Relaxed structures: Fm-3m Li2Te(111) on F-43m GaAs(111)B

3 cells of Li2Te(111) on 4 of GaAs(111)B, with [11-2] along [10-1]; the film is strained by +0.6% and +0.6% in the plane and −0.2% along its normal. The learned potential PET-MAD placed the film on the substrate, for up to three pairs of terminations. DFT then relaxed up to 6 Å on each side of the interface, with the rest of the substrate held and the rest of the film rigid, and the same atoms of each slab alone.

The interface (28 As, 28 Ga, 30 Li and 15 Te atoms), relaxed in r2SCAN+rVV10:
101
Lattice="7.9899 0 0 -3.9949 6.9194 0 0 0 53.76" pbc="T T F"
Ga 3.992 2.481 7.34
Ga -2.154 5.673 7.34
Ga 2.153 5.671 7.336
As -0.003 0.291 7.424
As -1.746 3.308 7.422
As 1.741 3.31 7.421
As 0 6.915 7.484
Ga 0.002 0.004 9.905
Ga -1.991 3.454 9.905
Ga 1.993 3.455 9.902
Ga 0.003 6.918 9.98
As 1.993 1.155 10.769
As 6.001 1.155 10.77
As 0.002 4.604 10.769
As 3.996 4.611 10.759
Ga 1.998 1.153 13.206
Ga 5.992 1.153 13.206
Ga 0 4.613 13.206
Ga 3.995 4.613 13.206
As 0 2.307 14.022
As 3.995 2.307 14.022
As -1.998 5.766 14.022
As 1.998 5.766 14.022
Ga 0 2.307 16.468
Ga 3.995 2.307 16.468
Ga -1.998 5.766 16.468
Ga 1.998 5.766 16.468
As 0 0 17.284
As 3.995 0 17.284
As -1.997 3.46 17.284
As 1.997 3.46 17.284
Ga 0 0 19.73
Ga 3.995 0 19.73
Ga -1.997 3.46 19.73
Ga 1.997 3.46 19.73
As 1.998 1.153 20.545
As 5.992 1.153 20.545
As 0 4.613 20.545
As 3.995 4.613 20.545
Ga 1.998 1.153 22.992
Ga 5.992 1.153 22.992
Ga 0 4.613 22.992
Ga 3.995 4.613 22.992
As -0.005 2.308 23.721
As 2.008 5.77 23.747
As -2.007 5.77 23.781
As 3.991 2.292 23.965
Ga -0.02 2.236 26.116
Ga -2.107 5.772 26.213
Ga 2.108 5.802 26.154
Ga 3.971 2.192 26.561
As -1.935 3.487 27.132
As 1.891 3.515 27.069
As 0 0.071 27.215
As 0.022 6.653 27.173
Ga 0.034 4.377 28.546
Li 2.035 6.902 29.242
Li 1.337 1.045 29.684
Li 5.197 3.608 29.858
Te 3.987 1.321 30.828
Te -0.045 3.527 30.988
Te 4.004 5.885 30.971
Li 2.694 3.623 31.785
Li -1.322 5.989 31.814
Li 6.557 1.168 31.883
Li 3.988 1.367 33.642
Li 4.007 5.94 33.712
Li 0.005 3.69 33.854
Te 6.663 1.363 34.642
Te 2.661 3.651 34.645
Te -1.32 5.979 34.648
Li 1.336 1.358 35.575
Li 5.331 3.664 35.575
Li 1.336 5.971 35.575
Li 6.663 1.358 37.443
Li 2.668 3.664 37.443
Li -1.327 5.971 37.443
Te 1.336 1.358 38.377
Te 5.331 3.664 38.377
Te 1.336 5.971 38.377
Li 4 1.358 39.311
Li 0.005 3.664 39.311
Li 4 5.971 39.311
Li 1.336 1.358 41.179
Li 5.331 3.664 41.179
Li 1.336 5.971 41.179
Te 4 1.358 42.113
Te 0.005 3.664 42.113
Te 4 5.971 42.113
Li 6.659 1.358 43.042
Li 2.664 3.665 43.042
Li -1.331 5.971 43.042
Li 4.006 1.36 44.894
Li 0.011 3.667 44.894
Li 4.006 5.973 44.894
Te 6.667 1.359 45.85
Te 2.672 3.666 45.85
Te -1.323 5.972 45.85
Li 1.339 1.361 46.5
Li 5.334 3.668 46.5
Li 1.339 5.974 46.5

The strained slab of Fm-3m Li2Te(111) alone (30 Li and 15 Te atoms), relaxed in r2SCAN+rVV10:
45
Lattice="7.9899 0 0 -3.9949 6.9194 0 0 0 30.24" pbc="T T F"
Li 1.339 1.354 7.023
Li 5.331 3.659 7.017
Li 1.339 5.965 7.026
Te 4.001 1.351 7.661
Te 0.003 3.658 7.661
Te 3.999 5.964 7.656
Li 6.665 1.355 8.614
Li 2.671 3.661 8.616
Li -1.33 5.965 8.618
Li 3.994 1.352 10.464
Li -0.002 3.661 10.462
Li 3.986 5.963 10.462
Te 6.657 1.353 11.399
Te 2.663 3.661 11.399
Te -1.334 5.967 11.4
Li 1.33 1.357 12.298
Li 5.325 3.663 12.298
Li 1.33 5.97 12.298
Li 6.656 1.357 14.166
Li 2.661 3.663 14.166
Li -1.334 5.97 14.166
Te 1.33 1.357 15.1
Te 5.325 3.663 15.1
Te 1.33 5.97 15.1
Li 3.993 1.357 16.034
Li -0.002 3.663 16.034
Li 3.993 5.97 16.034
Li 1.33 1.357 17.902
Li 5.325 3.663 17.902
Li 1.33 5.97 17.902
Te 3.993 1.357 18.836
Te -0.002 3.663 18.836
Te 3.993 5.97 18.836
Li 6.652 1.357 19.765
Li 2.657 3.664 19.765
Li -1.337 5.97 19.765
Li 3.999 1.359 21.617
Li 0.004 3.666 21.617
Li 3.999 5.972 21.617
Te 6.66 1.358 22.573
Te 2.665 3.665 22.573
Te -1.33 5.971 22.573
Li 1.333 1.36 23.223
Li 5.328 3.667 23.223
Li 1.333 5.973 23.223

The interface (28 As, 28 Ga, 30 Li and 15 Te atoms), relaxed in r2SCAN+rVV10:
101
Lattice="7.9899 0 0 -3.9949 6.9194 0 0 0 56" pbc="T T F"
As -2.003 5.761 7.39
Ga -2.003 3.704 8.948
Ga -3.782 6.794 8.957
Ga -0.223 6.79 8.959
As 5.984 1.148 9.477
Ga 1.994 3.463 9.832
As 1.994 1.129 10.096
As -0.03 4.619 10.097
As 4.017 4.624 10.1
Ga 5.992 1.155 12.194
Ga 1.997 1.166 12.518
Ga 0.011 4.606 12.518
Ga 3.985 4.607 12.521
As 0 2.307 13.252
As 3.995 2.307 13.252
As -1.998 5.766 13.252
As 1.998 5.766 13.252
Ga 0 2.307 15.699
Ga 3.995 2.307 15.699
Ga -1.998 5.766 15.699
Ga 1.998 5.766 15.699
As 0 0 16.514
As 3.995 0 16.514
As -1.997 3.46 16.514
As 1.997 3.46 16.514
Ga 0 0 18.961
Ga 3.995 0 18.961
Ga -1.997 3.46 18.961
Ga 1.997 3.46 18.961
As 1.998 1.153 19.776
As 5.992 1.153 19.776
As 0 4.613 19.776
As 3.995 4.613 19.776
Ga 1.998 1.153 22.222
Ga 5.992 1.153 22.222
Ga 0 4.613 22.222
Ga 3.995 4.613 22.222
As 0 2.307 23.038
As 3.995 2.307 23.038
As -1.998 5.766 23.038
As 1.998 5.766 23.038
Ga 0.002 2.294 25.487
Ga 3.988 2.311 25.502
Ga -2.018 5.768 25.488
Ga 2.001 5.789 25.487
As -0.003 0.004 26.27
As -1.973 3.467 26.319
As 1.969 3.491 26.313
As -0.016 6.895 26.32
Ga -0.003 0.004 28.693
Ga 3.989 0.535 28.704
Ga 2.458 3.195 28.69
Ga 5.524 3.201 28.703
As 1.911 1.121 29.766
As 6.071 1.113 29.766
As 3.975 4.708 29.766
Li 5.333 0.077 32.21
Li 1.393 2.256 32.211
Li 5.248 4.575 32.212
Te -0.004 4.611 32.833
Te 3.992 2.303 33.123
Te 3.994 6.915 33.057
Li -1.317 2.336 33.944
Li 2.627 4.608 33.943
Li -1.315 6.888 33.943
Li 0.001 4.615 35.74
Li 0.002 0.004 35.86
Li 3.998 2.311 35.878
Te -1.318 2.32 36.76
Te 2.652 4.622 36.758
Te -1.327 6.909 36.758
Li 5.33 0.005 37.688
Li 1.335 2.312 37.688
Li -2.66 4.618 37.688
Li 2.666 0.005 39.556
Li -1.329 2.312 39.556
Li 2.666 4.618 39.556
Te 5.33 0.005 40.49
Te 1.335 2.312 40.49
Te -2.66 4.618 40.49
Li 0.003 0.005 41.424
Li 3.998 2.312 41.424
Li 0.003 4.618 41.424
Li 5.33 0.005 43.292
Li 1.335 2.312 43.292
Li -2.66 4.618 43.292
Te 0.003 0.005 44.226
Te 3.998 2.312 44.226
Te 0.003 4.618 44.226
Li 2.663 0.005 45.155
Li -1.332 2.312 45.155
Li 2.663 4.619 45.155
Li 0.009 0.008 47.007
Li 4.004 2.314 47.007
Li 0.009 4.621 47.007
Te 2.67 0.007 47.962
Te -1.325 2.313 47.962
Te 2.67 4.62 47.962
Li 5.333 0.009 48.613
Li 1.338 2.315 48.613
Li -2.657 4.622 48.613
